Relaxed crystal structures

RbFeF3 (C2/c), relaxed in r2SCAN+U:
{"group": "C2/c", "cell": {"a": 5.973, "b": 10.479, "c": 5.38, "beta": 95.15}, "sites": [["Rb", "4e", 0, 0.3285, 0.25], ["Fe", "4a", 0, 0, 0], ["F", "4e", 0, 0.8458, 0.25], ["F", "8f", 0.2298, 0.0741, 0.2965]]}

RbFeF5 (P4/m), relaxed in r2SCAN+U:
{"group": "P4/m", "cell": {"a": 5.368, "c": 3.984}, "sites": [["Rb", "1d", 0.5, 0.5, 0.5], ["Fe", "1a", 0, 0, 0], ["F", "1b", 0, 0, 0.5], ["F", "4j", 0.2766, 0.1809, 0]]}

FeF4 (P21212), relaxed in r2SCAN+U:
{"group": "P2_12_12", "cell": {"a": 4.798, "b": 4.618, "c": 5.556}, "sites": [["Fe", "2a", 0, 0, 0.1299], ["F", "4c", 0.3273, 0.2881, 0.1054], ["F", "4c", 0.1655, 0.7976, 0.3448]]}

FeF4 (C2/c), relaxed in r2SCAN+U:
{"group": "C2/c", "cell": {"a": 11.241, "b": 4.718, "c": 5.452, "beta": 101.77}, "sites": [["Fe", "4c", 0.25, 0.25, 0], ["F", "8f", 0.3858, 0.4257, 0.0594], ["F", "8f", 0.1887, 0.4978, 0.2166]]}

FeF4 (P21/c), relaxed in HSE06:
{"group": "P2_1/c", "cell": {"a": 6.013, "b": 5.052, "c": 5.377, "beta": 116.73}, "sites": [["Fe", "2a", 0, 0, 0], ["F", "4e", 0.2931, 0.1216, 0.1654], ["F", "4e", 0.9035, 0.2115, 0.212]]}
